Relaxed structures: P4/mmm PdHg(111) on F-43m CdSe(110)

3 cells of PdHg(111) on 2 of CdSe(110), with [1-21] along [1-1-2]; the film is strained by −0.8% and −4.9% in the plane and +4.2% along its normal. The learned potential PET-MAD placed the film on the substrate, for up to three pairs of terminations. DFT then relaxed up to 6 Å on each side of the interface, with the rest of the substrate held and the rest of the film rigid, and the same atoms of each slab alone.

The interface (22 Cd, 21 Hg, 21 Pd and 22 Se atoms), relaxed in r2SCAN+rVV10:
86
Lattice="4.3211 6.1109 0 -4.3211 6.1109 0 0 0 50.4" pbc="T T F"
Se -2.155 7.804 7.192
Se 2.166 7.804 7.192
Cd 0.005 0.479 7.924
Cd 0.005 6.59 7.924
Cd -2.156 3.071 9.417
Cd 2.165 3.071 9.417
Se 0.004 4.597 9.586
Se 0.004 10.708 9.586
Cd 0.005 0.041 11.743
Cd 0.005 6.152 11.743
Se -2.156 7.685 11.654
Se 2.165 7.685 11.654
Cd -2.161 3.055 13.849
Cd 2.161 3.055 13.849
Se 0 4.583 13.849
Se 0 10.694 13.849
Cd 0 0 16.009
Cd 0 6.111 16.009
Se -2.161 7.639 16.009
Se 2.161 7.639 16.009
Cd -2.16 3.055 18.17
Cd 2.16 3.055 18.17
Se 0 4.583 18.17
Se 0 10.694 18.17
Cd 0 0 20.33
Cd 0 6.111 20.33
Se -2.161 7.639 20.33
Se 2.161 7.639 20.33
Cd -2.161 3.055 22.491
Cd 2.161 3.055 22.491
Se 0 4.583 22.491
Se 0 10.694 22.491
Cd -4.294 6.109 24.644
Se -2.153 7.644 24.609
Se 2.152 7.592 24.629
Cd -0.03 6.084 24.692
Cd 2.172 3.23 26.638
Cd -2.135 3.057 26.72
Se 0.053 10.723 26.811
Se -0.01 4.592 26.894
Se -1.901 7.451 28.431
Cd 0.069 0.299 28.787
Se 2.061 7.617 28.96
Cd -0.354 5.409 29.466
Pd -1.844 3.276 30.699
Pd 2.296 5.68 30.686
Pd -2.038 7.312 30.863
Hg 0.798 3.39 31.275
Hg 0.612 11.323 31.39
Hg 0.561 7.595 31.588
Pd -0.859 5.324 32.416
Pd -0.806 1.343 32.524
Pd -1.04 9.529 32.583
Hg 1.735 5.472 33.465
Hg -2.568 7.382 33.515
Hg 1.788 9.483 33.472
Pd 0.156 3.373 34.4
Pd 0.118 7.47 34.436
Pd 0.112 11.488 34.434
Hg -1.49 5.394 35.36
Hg 2.835 7.452 35.357
Hg -1.523 9.485 35.394
Pd 1.192 5.407 36.32
Pd -3.129 7.444 36.32
Pd 1.192 9.481 36.32
Hg -0.445 3.37 37.291
Hg -0.445 7.444 37.291
Hg -0.445 11.518 37.291
Pd 2.251 3.371 38.235
Pd -2.07 5.408 38.235
Pd 2.251 7.445 38.235
Hg 0.628 1.334 39.202
Hg 0.628 5.407 39.202
Hg 0.628 9.481 39.202
Pd -1.019 3.371 40.158
Pd 3.302 5.408 40.158
Pd -1.019 7.445 40.158
Hg 1.693 3.37 41.192
Hg -2.628 5.407 41.192
Hg 1.693 7.444 41.192
Pd 0.053 1.334 42.026
Pd 0.053 5.408 42.026
Pd 0.053 9.482 42.026
Hg -1.451 3.369 43.178
Hg 2.87 5.406 43.178
Hg -1.451 7.443 43.178

The strained slab of P4/mmm PdHg(111) alone (21 Hg and 21 Pd atoms), relaxed in r2SCAN+rVV10:
42
Lattice="4.3211 6.1109 0 -4.3211 6.1109 0 0 0 25.6" pbc="T T F"
Pd -1.928 3.373 6.651
Pd 2.394 5.413 6.651
Pd -1.929 7.449 6.651
Hg 0.702 3.375 7.038
Hg -3.619 5.41 7.038
Hg 0.7 7.448 7.04
Pd -0.857 1.337 8.284
Pd -0.858 5.411 8.284
Pd -0.858 9.486 8.284
Hg 1.758 5.411 9.284
Hg -2.563 7.449 9.284
Hg 1.758 9.485 9.284
Pd 0.145 3.374 10.237
Pd 0.145 7.448 10.236
Pd 0.145 11.522 10.237
Hg -1.471 5.411 11.16
Hg 2.85 7.448 11.16
Hg -1.471 9.485 11.16
Pd 1.232 5.411 12.123
Pd -3.089 7.448 12.123
Pd 1.232 9.485 12.123
Hg -0.406 3.374 13.094
Hg -0.406 7.448 13.094
Hg -0.406 11.522 13.094
Pd 2.291 3.375 14.038
Pd -2.03 5.412 14.038
Pd 2.291 7.449 14.038
Hg 0.668 1.338 15.005
Hg 0.668 5.412 15.005
Hg 0.668 9.486 15.005
Pd -0.979 3.375 15.961
Pd 3.342 5.412 15.961
Pd -0.979 7.449 15.961
Hg 1.733 3.374 16.995
Hg -2.588 5.412 16.995
Hg 1.733 7.449 16.995
Pd 0.093 1.338 17.829
Pd 0.093 5.412 17.829
Pd 0.093 9.486 17.829
Hg -1.412 3.373 18.981
Hg 2.909 5.41 18.981
Hg -1.412 7.447 18.981

The interface (22 Cd, 21 Hg, 21 Pd and 22 Se atoms), relaxed in r2SCAN+rVV10:
86
Lattice="4.3211 6.1109 0 -4.3211 6.1109 0 0 0 50.4" pbc="T T F"
Se -2.155 7.804 7.171
Se 2.166 7.804 7.171
Cd 0.005 0.479 7.903
Cd 0.005 6.59 7.903
Cd -2.156 3.071 9.395
Cd 2.165 3.071 9.395
Se 0.004 4.597 9.565
Se 0.004 10.708 9.565
Se -2.156 7.685 11.633
Se 2.165 7.685 11.633
Cd 0.005 0.041 11.722
Cd 0.005 6.152 11.722
Cd -2.161 3.055 13.827
Cd 2.161 3.055 13.827
Se 0 4.583 13.827
Se 0 10.694 13.827
Cd 0 0 15.988
Cd 0 6.111 15.988
Se -2.161 7.639 15.988
Se 2.161 7.639 15.988
Cd -2.16 3.055 18.148
Cd 2.16 3.055 18.148
Se 0 4.583 18.148
Se 0 10.694 18.148
Cd 0 0 20.309
Cd 0 6.111 20.309
Se -2.161 7.639 20.309
Se 2.161 7.639 20.309
Cd -2.161 3.055 22.469
Cd 2.161 3.055 22.469
Se 0 4.583 22.469
Se 0 10.694 22.469
Cd 4.289 6.103 24.644
Se -2.168 7.581 24.567
Se 2.153 7.654 24.623
Cd 0.016 6.086 24.657
Cd 2.11 3.044 26.67
Cd -2.162 3.15 26.715
Se -0.074 10.662 26.791
Se 0.038 4.626 26.861
Se -2.252 7.258 28.524
Se 2.346 7.764 28.879
Cd 0.118 6.289 29
Cd -0.123 11.711 29.241
Hg 1.336 9.353 30.75
Hg 1.803 5.059 30.928
Hg -2.667 7.378 31.087
Pd 0.128 7.107 31.975
Pd 0.087 11.346 31.964
Pd 0.12 3.26 32.138
Hg 2.781 7.299 32.786
Hg -1.603 5.189 32.857
Hg -1.472 9.243 32.927
Pd 1.178 9.238 33.833
Pd 1.223 5.227 33.889
Pd -3.169 7.265 33.86
Hg -0.469 7.218 34.826
Hg -0.457 11.324 34.813
Hg -0.486 3.188 34.856
Pd 2.232 3.175 35.793
Pd -2.118 5.212 35.782
Pd 2.231 7.237 35.797
Hg 0.589 1.136 36.72
Hg 0.589 5.21 36.72
Hg 0.589 9.284 36.72
Pd -1.048 3.173 37.691
Pd 3.273 5.21 37.691
Pd -1.048 7.247 37.691
Hg 1.651 3.173 38.654
Hg -2.67 5.21 38.654
Hg 1.651 7.247 38.654
Pd 0.03 1.137 39.592
Pd 0.03 5.211 39.592
Pd 0.03 9.284 39.592
Hg -1.578 3.173 40.557
Hg 2.743 5.21 40.557
Hg -1.578 7.247 40.557
Pd 1.055 3.173 41.532
Pd -3.266 5.21 41.532
Pd 1.055 7.247 41.532
Hg -0.47 1.136 42.768
Hg -0.47 5.21 42.768
Hg -0.47 9.284 42.768
Pd -2.162 3.174 43.188
Pd 2.159 5.21 43.188
Pd -2.162 7.247 43.188

The strained slab of P4/mmm PdHg(111) alone (21 Hg and 21 Pd atoms), relaxed in r2SCAN+rVV10:
42
Lattice="4.3211 6.1109 0 -4.3211 6.1109 0 0 0 25.6" pbc="T T F"
Hg 1.684 5.222 6.662
Hg -2.628 7.258 6.664
Hg 1.676 9.295 6.66
Pd 0.171 3.182 7.83
Pd 0.164 7.256 7.828
Pd 0.167 11.336 7.829
Hg -1.488 5.217 8.648
Hg 2.831 7.26 8.648
Hg -1.487 9.297 8.65
Pd 1.221 5.222 9.664
Pd -3.097 7.257 9.664
Pd 1.221 9.295 9.665
Hg -0.428 3.183 10.619
Hg -0.429 7.257 10.619
Hg -0.429 11.333 10.618
Pd -2.06 5.22 11.568
Pd 2.261 7.258 11.569
Pd -2.06 9.295 11.569
Hg 0.639 1.146 12.513
Hg 0.639 5.22 12.513
Hg 0.639 9.294 12.513
Pd -0.998 3.183 13.484
Pd 3.323 5.22 13.484
Pd -0.998 7.257 13.484
Hg 1.701 3.183 14.447
Hg -2.62 5.22 14.447
Hg 1.701 7.257 14.447
Pd 0.081 1.147 15.385
Pd 0.081 5.221 15.385
Pd 0.081 9.295 15.385
Hg -1.528 3.184 16.351
Hg 2.793 5.221 16.351
Hg -1.528 7.258 16.351
Pd 1.105 3.184 17.326
Pd -3.216 5.221 17.326
Pd 1.105 7.258 17.326
Hg -0.42 1.147 18.561
Hg -0.42 5.221 18.561
Hg -0.42 9.294 18.561
Pd -2.112 3.184 18.982
Pd 2.209 5.221 18.982
Pd -2.112 7.258 18.982
